Relaxed structures from a DFT study of Y on Hf's site near the interface of monoclinic HfO2(001) on amorphous SiO2

They can include metastable forms and reference structures, such as a clean host or a free molecule. Learned potentials proposed many of the starting structures, and made any amorphous part.

A periodic cell (Hf49O178Si39Y, charge +1), relaxed in r2SCAN:
267
Lattice="11.4649 0 0 0.1224 11.5557 0 0 0 26.6217" pbc="T T T"
O 10.467 1.85 0.078
O 0.518 4.092 0.051
O 1.135 6.735 0.141
O 2.917 8.693 0.114
O 7.943 8.89 0.142
O 3.442 11.326 0.079
O 6.017 3.979 0.172
O 2.75 2.279 0.507
O 0.598 9.299 0.466
O 9.583 5.311 0.596
O 7.387 0.233 0.674
Hf 5.601 11.321 0.71
O 6.064 6.46 0.76
Y 3.827 6.8 1.017
Hf 10.034 9.035 0.966
Hf 0.738 2.246 1.215
Hf 7.575 4.652 1.168
Hf 9.078 0.841 1.389
Hf 4.591 3.113 1.434
Hf 0.159 5.614 1.59
Hf 2.376 10.096 1.565
O 8.201 2.782 1.71
Hf 6.951 7.923 1.718
O 1.176 0.332 1.778
O 3.56 4.798 1.786
O 5.734 9.528 1.761
O 10.652 7.38 2.018
O 5.452 1.43 2.379
O 10.088 10.721 2.386
O 0.905 3.76 2.544
O 7.844 6.133 2.628
O 3.227 8.428 2.635
O 10.764 1.768 2.718
O 8.626 8.662 2.73
O 3.916 10.971 2.722
O 6.222 4.076 2.763
O 1.665 6.272 2.854
O 8.141 0.621 3.286
O 3.502 2.802 3.273
O 10.408 5.156 3.291
O 1.186 9.746 3.265
O 5.78 7.501 3.385
Hf 0.195 0.02 3.648
Hf 7.117 2.346 3.647
Hf 2.612 4.616 3.704
Hf 4.815 9.316 3.724
Hf 9.525 6.959 3.751
Hf 3.979 1.018 4.053
Hf 1.768 7.941 4.146
Hf 8.668 10.333 4.083
Hf 10.858 3.364 4.154
Hf 6.328 5.672 4.205
O 1.934 0.752 4.419
O 6.651 10.023 4.39
O 8.837 3.09 4.463
O 4.318 5.375 4.491
O 11.245 7.573 4.596
O 5.875 1.327 5.027
O 10.541 10.561 5.044
O 1.308 3.631 5.113
O 8.237 5.937 5.187
O 3.66 8.242 5.177
O 11.142 1.472 5.325
O 4.373 10.713 5.332
O 6.591 3.791 5.361
O 2.062 6.082 5.436
O 8.951 8.399 5.38
O 3.597 2.02 5.928
O 1.37 8.987 5.94
O 8.272 11.293 5.913
O 10.498 4.36 5.988
O 5.956 6.626 6.039
Hf 1.587 1.733 6.284
Hf 8.483 4.062 6.349
Hf 6.28 10.957 6.277
Hf 3.926 6.354 6.381
Hf 10.853 8.624 6.355
Hf 9.902 0.418 6.704
Hf 5.321 2.742 6.713
Hf 0.777 5.059 6.795
Hf 7.715 7.347 6.805
Hf 3.116 9.653 6.755
O 2.14 11.442 7.05
O 8.955 2.225 7.109
O 4.375 4.53 7.143
O 6.713 9.127 7.089
O 11.316 6.854 7.245
O 6.212 1.035 7.648
O 1.66 3.347 7.719
O 10.884 10.282 7.652
O 8.582 5.643 7.803
O 4.004 7.951 7.783
O 0.095 1.294 7.941
O 4.783 10.518 7.928
O 7.015 3.625 7.986
O 9.355 8.194 8.04
O 2.45 5.913 8.055
O 8.828 0.083 8.517
O 4.297 2.431 8.549
O 2.017 9.3 8.538
O 11.168 4.712 8.646
O 6.666 7.033 8.69
Hf 7.913 1.873 8.898
Hf 5.67 8.806 8.941
Hf 1.088 11.119 8.877
Hf 3.333 4.202 8.977
Hf 10.238 6.514 9.08
Hf 4.708 0.592 9.282
Hf 0.166 2.89 9.373
Hf 7.107 5.202 9.444
Hf 9.389 9.835 9.358
Hf 2.501 7.541 9.457
O 2.709 0.258 9.662
O 7.399 9.54 9.719
O 9.638 2.451 9.86
O 5.097 4.892 9.868
O 0.533 7.108 9.934
O 11.274 10.116 10.216
O 6.597 0.837 10.25
O 2.035 3.165 10.308
O 8.97 5.392 10.433
O 4.43 7.735 10.409
O 0.46 0.989 10.54
O 7.336 3.293 10.534
O 5.144 10.227 10.512
O 2.831 5.596 10.65
O 9.685 7.928 10.733
O 4.323 1.606 11.078
O 2.118 8.821 11.146
O 8.976 10.958 11.134
O 11.267 3.848 11.282
Hf 2.318 1.203 11.524
O 6.717 6.104 11.531
Hf 9.223 3.625 11.6
Hf 4.717 5.906 11.648
Hf 7.067 10.469 11.595
Hf 0.103 8.269 11.717
Hf 6.138 2.194 11.797
Hf 10.756 11.543 11.84
Hf 3.893 9.443 11.916
Hf 1.578 4.572 12.024
O 7.515 8.748 12.349
O 3.043 11.121 12.334
Hf 8.421 7.02 12.363
O 5.006 3.843 12.502
O 1.479 6.916 12.585
O 10.992 9.844 12.725
O 9.65 1.654 12.803
O 2.542 2.877 12.848
O 7.219 0.669 12.878
O 7.62 3.073 13.046
O 4.035 7.697 13.029
O 0.728 0.653 13.13
O 9.377 4.931 13.109
O 5.471 10.498 13.088
O 10.492 7.082 13.167
O 3.281 5.389 13.282
O 4.78 1.575 13.612
Si 3.998 3.077 13.557
Si 2.733 6.884 13.621
Si 8.258 1.706 13.655
O 0.517 4.847 13.659
Si 10.599 5.606 13.953
Si 5.048 0.032 14.257
O 8.1 6.949 14.349
O 1.612 9.829 14.265
Si 0.861 11.304 14.467
O 3.863 3.491 15.066
O 2.302 7.411 15.09
O 3.949 10.996 15.091
O 10.814 11.065 15.052
O 8.212 1.682 15.275
O 6.159 0.242 15.394
O 10.428 5.404 15.55
Si 1.603 8.809 15.545
O 8.958 9.164 15.511
O 1.565 0.438 15.699
Si 8.247 7.707 15.756
O 11.511 8.66 15.93
Si 10.351 9.811 15.989
Si 6.897 1.394 16.241
Si 2.923 11.129 16.319
O 6.001 2.749 16.41
O 6.783 7.88 16.393
Si 4.607 3.593 16.486
O 4.777 5.178 16.736
O 2.424 9.616 16.701
O 9.072 6.96 16.965
Si 10.282 5.898 17.087
O 3.554 2.995 17.541
O 10.229 10.354 17.487
O 3.451 0.341 17.567
O 0.195 6.598 17.567
O 4.593 7.726 17.643
O 7.207 0.804 17.711
Si 6.102 8.337 17.771
Si 4.229 6.161 17.911
O 6.33 9.925 17.858
O 2.654 6.001 18.132
O 10.023 4.746 18.239
Si 3.101 1.706 18.387
O 1.523 1.708 18.694
Si 7.04 11.097 18.72
Si 1.238 6.394 18.78
Si 10.075 10.604 19.064
O 5.035 5.661 19.22
O 6.689 7.713 19.164
O 10.754 0.392 19.447
O 8.478 10.703 19.373
O 1.378 7.748 19.631
O 3.996 1.744 19.714
Si 10.73 4.416 19.699
O 0.676 5.214 19.732
Si 0.397 1.491 19.845
O 10.769 9.392 19.893
O 5.956 11.39 19.881
O 11.034 2.862 19.969
Si 6.181 6.448 20.035
O 7.426 5.482 20.332
Si 0.749 8.946 20.487
O 1.826 10.167 20.453
Si 4.835 0.793 20.705
O 9.826 4.881 20.965
O 1.193 1.042 21.209
O 5.481 6.839 21.458
O 3.688 0.01 21.578
O 5.855 1.706 21.551
Si 8.351 5.024 21.574
Si 2.202 11.274 21.592
O 5.237 4.205 21.946
O 0.56 8.511 22.043
O 7.763 3.601 22.154
Si 6.258 3.02 22.372
Si 5.025 5.708 22.522
O 8.292 6.18 22.738
O 3.518 5.822 23.031
O 1.714 10.645 23.03
Si 0.77 9.348 23.409
O 5.956 5.834 23.847
O 6.049 2.549 23.923
Si 7.365 6.567 24.025
O 10.8 9.8 23.99
O 10.114 0.701 24.306
O 1.647 4.784 24.342
O 7.119 8.13 24.322
O 11.269 2.983 24.4
Si 3.174 5.231 24.508
O 8.281 10.397 24.491
O 3.535 1.445 24.597
O 1.395 8.417 24.575
O 10.633 5.469 24.783
Si 9.808 10.765 24.793
Si 4.789 2.484 24.903
O 4.047 3.911 24.909
Si 0.305 4.373 25.065
Si 11.079 1.611 25.183
O 8.085 5.931 25.349
Si 7.28 9.413 25.31
O 3.447 6.313 25.627
O 1.106 1.045 25.653
O 5.936 10.198 25.708
Si 9.628 6.176 25.819
Si 2.73 1.082 25.962
O 10.05 7.702 26.018
Si 1.466 8.211 26.171
O 5.194 1.817 26.366
O 9.953 10.792 26.42

A periodic cell (Hf49O178Si39Y, charge +1), relaxed in r2SCAN:
267
Lattice="11.4649 0 0 0.1224 11.5557 0 0 0 26.6217" pbc="T T T"
O 10.533 1.834 0.068
O 0.549 4.125 0.052
O 2.882 8.802 0.088
O 7.92 8.82 0.11
O 1.216 6.787 0.228
O 3.551 11.412 0.16
O 5.969 4.923 0.268
O 9.591 5.303 0.544
O 0.562 9.325 0.49
O 2.789 2.328 0.56
O 7.372 0.199 0.731
O 5.943 6.346 0.659
Hf 5.617 11.231 0.832
Hf 10.018 9.011 0.945
Y 3.556 6.8 0.982
Hf 0.763 2.25 1.23
Hf 7.763 4.546 1.218
Hf 9.101 0.77 1.368
Hf 4.579 3.175 1.556
Hf 0.158 5.617 1.591
Hf 2.374 10.121 1.583
O 8.248 2.714 1.684
Hf 6.956 7.837 1.68
O 1.196 0.341 1.793
O 5.765 9.442 1.774
O 3.535 4.826 1.857
O 10.609 7.361 2.017
O 5.427 1.402 2.404
O 10.078 10.654 2.393
O 0.889 3.764 2.558
O 7.843 6.053 2.567
O 3.209 8.419 2.628
O 10.768 1.74 2.715
O 6.253 3.992 2.731
O 8.541 8.598 2.714
O 3.971 10.916 2.729
O 1.64 6.267 2.87
O 8.158 0.575 3.289
O 3.465 2.777 3.296
O 10.364 5.121 3.255
O 5.786 7.422 3.336
O 1.187 9.742 3.271
Hf 0.18 0.006 3.667
Hf 7.113 2.265 3.669
Hf 4.819 9.248 3.745
Hf 2.571 4.609 3.756
Hf 9.516 6.932 3.762
Hf 3.969 0.978 4.074
Hf 8.654 10.286 4.098
Hf 10.838 3.336 4.161
Hf 6.301 5.611 4.221
Hf 1.753 7.94 4.154
O 1.929 0.71 4.428
O 6.638 9.976 4.393
O 8.821 3.059 4.455
O 4.311 5.309 4.516
O 11.229 7.542 4.59
O 5.869 1.283 5.036
O 10.53 10.534 5.046
O 1.284 3.599 5.125
O 8.212 5.908 5.157
O 3.651 8.2 5.172
O 11.132 1.447 5.325
O 4.366 10.672 5.334
O 6.578 3.75 5.358
O 2.054 6.05 5.438
O 8.944 8.37 5.371
O 3.589 1.989 5.93
O 1.357 8.962 5.933
O 8.258 11.256 5.909
O 10.478 4.349 5.973
O 5.94 6.599 6.019
Hf 1.575 1.701 6.304
Hf 6.265 10.921 6.298
Hf 8.469 4.029 6.358
Hf 3.91 6.32 6.407
Hf 10.841 8.597 6.37
Hf 9.889 0.385 6.718
Hf 5.306 2.713 6.739
Hf 0.76 5.029 6.818
Hf 7.698 7.318 6.81
Hf 3.102 9.622 6.772
O 8.944 2.197 7.104
O 6.703 9.094 7.087
O 2.139 11.416 7.056
O 4.377 4.506 7.159
O 11.31 6.831 7.245
O 6.198 1.001 7.652
O 1.648 3.314 7.723
O 10.873 10.249 7.651
O 8.567 5.614 7.784
O 3.995 7.921 7.781
O 0.085 1.259 7.942
O 4.774 10.485 7.934
O 7.005 3.592 7.987
O 9.34 8.165 8.034
O 2.439 5.88 8.058
O 8.814 0.052 8.514
O 1.998 9.268 8.521
O 4.28 2.403 8.551
O 11.151 4.681 8.635
O 6.654 7.003 8.676
Hf 7.904 1.844 8.912
Hf 1.083 11.088 8.894
Hf 3.322 4.181 9.004
Hf 5.66 8.78 8.959
Hf 10.226 6.491 9.093
Hf 4.697 0.566 9.302
Hf 0.159 2.864 9.389
Hf 9.376 9.803 9.376
Hf 7.093 5.177 9.457
Hf 2.493 7.527 9.484
O 2.7 0.226 9.675
O 7.385 9.513 9.722
O 9.628 2.42 9.856
O 5.089 4.862 9.876
O 0.527 7.068 9.939
O 11.26 10.102 10.213
O 6.589 0.817 10.255
O 2.023 3.151 10.313
O 8.964 5.361 10.413
O 4.434 7.711 10.402
O 0.452 0.967 10.545
O 7.329 3.269 10.536
O 5.132 10.21 10.522
O 2.83 5.581 10.66
O 9.686 7.905 10.724
O 4.314 1.596 11.076
O 2.115 8.814 11.122
O 8.967 10.933 11.139
O 11.252 3.834 11.269
Hf 2.307 1.187 11.544
O 6.712 6.084 11.519
Hf 9.214 3.599 11.605
Hf 7.056 10.44 11.615
Hf 4.705 5.892 11.662
Hf 0.115 8.227 11.729
Hf 6.126 2.172 11.807
Hf 10.751 11.51 11.849
Hf 3.861 9.444 11.923
Hf 1.55 4.569 12.06
Hf 8.407 7.003 12.384
O 7.515 8.731 12.361
O 3.035 11.123 12.357
O 5.002 3.833 12.507
O 1.463 6.863 12.601
O 11.002 9.81 12.723
O 9.639 1.637 12.796
O 7.214 0.648 12.885
O 2.537 2.867 12.853
O 7.606 3.052 13.049
O 4.017 7.681 13.013
O 0.713 0.653 13.134
O 9.348 4.911 13.1
O 5.467 10.487 13.101
O 10.478 7.045 13.164
O 3.28 5.371 13.303
O 4.779 1.57 13.611
Si 3.991 3.071 13.562
Si 2.719 6.87 13.621
Si 8.252 1.688 13.657
O 0.465 4.756 13.672
Si 10.579 5.566 13.952
Si 5.047 0.027 14.263
O 1.62 9.837 14.273
O 8.072 6.918 14.354
Si 0.866 11.31 14.473
O 10.817 11.064 15.049
O 3.851 3.47 15.075
O 2.312 7.419 15.091
O 3.951 11.001 15.108
O 8.215 1.677 15.279
O 6.154 0.255 15.403
O 10.397 5.4 15.55
O 8.977 9.146 15.456
Si 1.613 8.816 15.55
O 1.565 0.447 15.704
Si 8.236 7.71 15.736
O 11.521 8.662 15.935
Si 10.35 9.801 15.972
Si 6.895 1.41 16.243
Si 2.921 11.141 16.331
O 6.008 2.773 16.404
O 6.779 7.96 16.361
Si 4.609 3.607 16.484
O 4.766 5.198 16.709
O 2.423 9.627 16.712
O 9.046 6.969 16.962
Si 10.257 5.904 17.08
O 10.182 10.332 17.471
O 3.443 0.361 17.58
O 3.57 3.017 17.56
O 0.174 6.599 17.559
O 4.59 7.756 17.61
O 7.197 0.836 17.722
Si 6.09 8.389 17.74
Si 4.228 6.191 17.881
O 6.281 9.979 17.872
O 2.653 6.035 18.11
O 10.004 4.748 18.23
Si 3.097 1.729 18.395
O 1.515 1.739 18.69
Si 7.021 11.134 18.734
Si 1.229 6.392 18.761
Si 10.053 10.605 19.045
O 6.705 7.754 19.112
O 5.047 5.698 19.186
O 10.751 0.39 19.401
O 8.461 10.72 19.373
O 1.345 7.734 19.636
O 3.974 1.765 19.735
Si 10.729 4.415 19.677
O 0.691 5.184 19.692
Si 0.379 1.494 19.824
O 10.748 9.4 19.885
O 5.964 11.447 19.917
O 11.003 2.856 19.96
Si 6.201 6.493 19.984
O 7.451 5.532 20.275
Si 0.722 8.94 20.481
O 1.812 10.152 20.455
Si 4.812 0.825 20.736
O 9.845 4.912 20.945
O 1.163 1.033 21.192
O 5.514 6.906 21.403
Si 8.36 5.069 21.524
O 3.659 0.018 21.585
O 5.794 1.75 21.617
Si 2.175 11.27 21.583
O 5.229 4.278 21.901
O 0.521 8.512 22.041
O 7.756 3.65 22.088
Si 6.245 3.098 22.357
Si 5.025 5.788 22.465
O 8.31 6.231 22.685
O 3.518 5.959 22.958
O 1.671 10.651 23.026
Si 0.725 9.354 23.401
O 5.969 5.902 23.785
O 6.111 2.721 23.936
Si 7.376 6.636 23.958
O 10.748 9.797 23.984
O 10.19 0.711 24.32
O 7.127 8.201 24.255
O 11.418 2.976 24.398
O 1.654 4.963 24.354
Si 3.196 5.411 24.46
O 8.257 10.472 24.526
O 1.336 8.427 24.581
O 3.744 1.519 24.743
O 4.032 4.058 24.797
O 10.615 5.417 24.757
Si 9.8 10.797 24.798
Si 4.87 2.713 24.953
Si 0.362 4.402 25.054
Si 11.181 1.611 25.181
O 8.095 6.02 25.296
Si 7.261 9.442 25.299
O 3.536 6.475 25.562
O 1.212 1.048 25.661
Si 9.638 6.191 25.761
O 5.92 10.195 25.756
Si 2.829 1.145 26.011
O 10.118 7.688 26.006
Si 1.431 8.262 26.176
O 9.934 10.8 26.43
O 5.415 2.428 26.466

A periodic cell (Hf49O178Si39Y, net moment 1 μB), relaxed in r2SCAN:
267
Lattice="11.4649 0 0 0.1224 11.5557 0 0 0 26.6217" pbc="T T T"
O 10.462 1.856 0.073
O 0.508 4.095 0.056
O 5.946 4.097 0.141
O 2.913 8.712 0.104
O 7.923 8.881 0.136
O 3.452 11.342 0.101
O 1.164 6.734 0.182
O 2.735 2.288 0.502
O 0.592 9.3 0.48
O 9.568 5.326 0.595
O 7.378 0.22 0.692
Hf 5.606 11.321 0.718
O 6.103 6.415 0.772
Y 3.822 6.789 0.944
Hf 10.026 9.037 0.956
Hf 0.724 2.253 1.221
Hf 7.596 4.677 1.185
Hf 9.058 0.848 1.384
Hf 4.551 3.112 1.456
Hf 0.163 5.63 1.589
Hf 2.373 10.095 1.565
O 8.178 2.8 1.696
Hf 6.947 7.918 1.718
O 5.721 9.52 1.749
O 1.172 0.34 1.78
O 3.542 4.811 1.792
O 10.636 7.385 2.02
O 5.431 1.435 2.386
O 10.076 10.727 2.383
O 0.897 3.766 2.547
O 7.851 6.122 2.641
O 3.221 8.422 2.629
O 10.755 1.775 2.719
O 8.612 8.663 2.731
O 3.911 10.967 2.732
O 6.205 4.081 2.755
O 1.637 6.272 2.883
O 8.136 0.634 3.287
O 3.473 2.8 3.268
O 10.4 5.162 3.295
O 1.182 9.752 3.266
O 5.791 7.505 3.394
Hf 0.187 0.024 3.646
Hf 7.111 2.357 3.64
Hf 2.598 4.628 3.713
Hf 4.807 9.312 3.723
Hf 9.524 6.967 3.757
Hf 3.972 1.016 4.057
Hf 1.766 7.949 4.144
Hf 8.661 10.339 4.077
Hf 10.849 3.373 4.155
Hf 6.317 5.673 4.212
O 1.926 0.751 4.423
O 6.642 10.033 4.382
O 8.828 3.099 4.464
O 4.311 5.372 4.498
O 11.241 7.578 4.599
O 5.869 1.334 5.025
O 10.533 10.566 5.039
O 1.299 3.637 5.116
O 8.229 5.943 5.192
O 3.656 8.244 5.176
O 11.135 1.477 5.326
O 4.369 10.716 5.332
O 6.583 3.796 5.36
O 2.059 6.087 5.445
O 8.948 8.405 5.383
O 3.589 2.029 5.923
O 1.364 8.998 5.931
O 8.266 11.296 5.909
O 10.492 4.364 5.991
O 5.949 6.627 6.043
Hf 1.579 1.736 6.287
Hf 6.275 10.96 6.276
Hf 8.477 4.065 6.352
Hf 3.919 6.356 6.391
Hf 10.851 8.628 6.357
Hf 9.896 0.419 6.703
Hf 5.313 2.745 6.716
Hf 0.772 5.062 6.802
Hf 7.71 7.35 6.808
Hf 3.107 9.655 6.756
O 8.949 2.227 7.108
O 4.373 4.534 7.148
O 6.709 9.131 7.086
O 2.142 11.451 7.053
O 11.313 6.86 7.247
O 6.206 1.038 7.645
O 10.878 10.286 7.647
O 1.654 3.349 7.721
O 8.578 5.645 7.804
O 4 7.956 7.782
O 0.091 1.294 7.943
O 4.78 10.521 7.928
O 7.01 3.627 7.987
O 9.35 8.196 8.043
O 2.447 5.914 8.06
O 8.819 0.082 8.514
O 4.287 2.431 8.546
O 2.003 9.299 8.519
O 11.163 4.713 8.644
O 6.662 7.035 8.688
Hf 7.909 1.875 8.899
Hf 5.665 8.81 8.944
Hf 1.087 11.117 8.88
Hf 3.327 4.207 8.988
Hf 10.234 6.517 9.086
Hf 4.705 0.595 9.285
Hf 0.166 2.893 9.377
Hf 7.104 5.206 9.448
Hf 9.383 9.837 9.361
Hf 2.498 7.556 9.467
O 2.708 0.25 9.672
O 7.394 9.536 9.723
O 9.634 2.447 9.858
O 5.097 4.891 9.87
O 0.534 7.101 9.936
O 6.594 0.839 10.247
O 11.263 10.127 10.208
O 2.029 3.172 10.31
O 8.967 5.389 10.43
O 4.435 7.735 10.402
O 0.459 0.991 10.545
O 7.334 3.294 10.534
O 5.138 10.231 10.514
O 2.834 5.599 10.654
O 9.694 7.921 10.736
O 4.321 1.615 11.074
O 2.116 8.841 11.121
O 8.971 10.957 11.138
O 11.258 3.857 11.272
Hf 2.316 1.204 11.532
O 6.716 6.111 11.529
Hf 9.22 3.623 11.599
Hf 4.711 5.916 11.646
Hf 7.063 10.453 11.605
Hf 0.122 8.248 11.723
Hf 6.133 2.191 11.794
Hf 10.756 11.53 11.837
Hf 3.862 9.462 11.91
Hf 1.559 4.586 12.046
Hf 8.423 7.021 12.376
O 7.532 8.751 12.368
O 3.038 11.143 12.361
O 5.009 3.846 12.5
O 1.471 6.879 12.589
O 11.004 9.832 12.72
O 9.643 1.651 12.798
O 2.541 2.881 12.85
O 7.214 0.663 12.879
O 7.61 3.068 13.049
O 4.016 7.709 13.016
O 0.707 0.66 13.142
O 9.362 4.92 13.111
O 5.47 10.494 13.093
O 10.493 7.059 13.172
O 3.293 5.39 13.293
O 4.781 1.581 13.61
Si 8.253 1.701 13.649
Si 3.998 3.084 13.551
Si 2.723 6.884 13.609
O 0.486 4.775 13.674
Si 10.595 5.577 13.954
Si 5.041 0.034 14.248
O 1.609 9.83 14.271
O 8.098 6.931 14.36
Si 0.851 11.302 14.468
O 3.864 3.484 15.066
O 2.305 7.412 15.087
O 3.944 11.007 15.094
O 10.806 11.053 15.057
O 8.209 1.677 15.273
O 6.147 0.245 15.395
Si 1.606 8.806 15.545
O 8.957 9.15 15.524
O 10.417 5.395 15.557
O 1.55 0.432 15.708
Si 8.245 7.691 15.757
O 11.515 8.652 15.938
Si 10.35 9.798 15.994
Si 6.895 1.394 16.236
Si 2.915 11.129 16.318
O 6.004 2.752 16.418
O 6.78 7.871 16.395
Si 4.606 3.592 16.483
O 4.769 5.178 16.731
O 2.427 9.613 16.703
O 9.066 6.953 16.979
Si 10.277 5.889 17.088
O 3.554 2.994 17.542
O 10.232 10.343 17.495
O 3.441 0.338 17.572
O 0.192 6.587 17.571
O 7.208 0.802 17.707
O 4.592 7.726 17.65
Si 6.104 8.333 17.77
Si 4.23 6.159 17.91
O 6.333 9.921 17.858
O 2.656 6.001 18.143
O 10.022 4.738 18.247
Si 3.101 1.705 18.387
O 1.524 1.715 18.703
Si 7.041 11.097 18.717
Si 1.235 6.389 18.784
Si 10.076 10.601 19.067
O 5.047 5.652 19.209
O 6.697 7.709 19.16
O 10.756 0.39 19.448
O 8.479 10.705 19.375
O 1.368 7.744 19.635
O 3.999 1.744 19.713
Si 10.73 4.412 19.705
O 0.678 5.206 19.736
Si 0.399 1.488 19.852
O 10.766 9.394 19.907
O 5.955 11.387 19.877
O 11.033 2.857 19.979
Si 6.189 6.442 20.027
O 7.435 5.476 20.324
Si 0.747 8.941 20.498
O 1.829 10.159 20.459
Si 4.838 0.793 20.704
O 9.83 4.878 20.972
O 1.194 1.032 21.214
O 5.486 6.838 21.442
O 5.865 1.706 21.542
O 3.691 0.009 21.576
Si 8.352 5.028 21.577
Si 2.205 11.265 21.599
O 5.241 4.202 21.921
O 0.562 8.505 22.052
O 7.763 3.607 22.16
Si 6.255 3.022 22.372
Si 5.02 5.704 22.503
O 8.293 6.196 22.726
O 3.51 5.824 22.99
O 1.722 10.633 23.035
Si 0.766 9.343 23.421
O 5.963 5.823 23.819
O 6.04 2.544 23.915
Si 7.359 6.576 24.015
O 10.793 9.816 23.975
O 10.108 0.713 24.306
O 7.1 8.138 24.311
O 11.307 2.983 24.4
O 1.643 4.849 24.358
Si 3.187 5.266 24.493
O 8.276 10.397 24.488
O 3.548 1.416 24.612
O 1.369 8.409 24.591
O 4.015 3.901 24.835
O 10.617 5.455 24.786
Si 9.802 10.774 24.794
Si 4.771 2.494 24.897
Si 0.316 4.385 25.069
Si 11.084 1.615 25.183
O 8.083 5.942 25.334
Si 7.268 9.418 25.309
O 3.538 6.34 25.577
O 1.103 1.026 25.651
O 5.926 10.212 25.699
Si 9.623 6.189 25.812
Si 2.725 1.079 25.966
O 10.055 7.708 26.013
Si 1.457 8.205 26.191
O 5.224 1.921 26.385
O 9.952 10.796 26.415
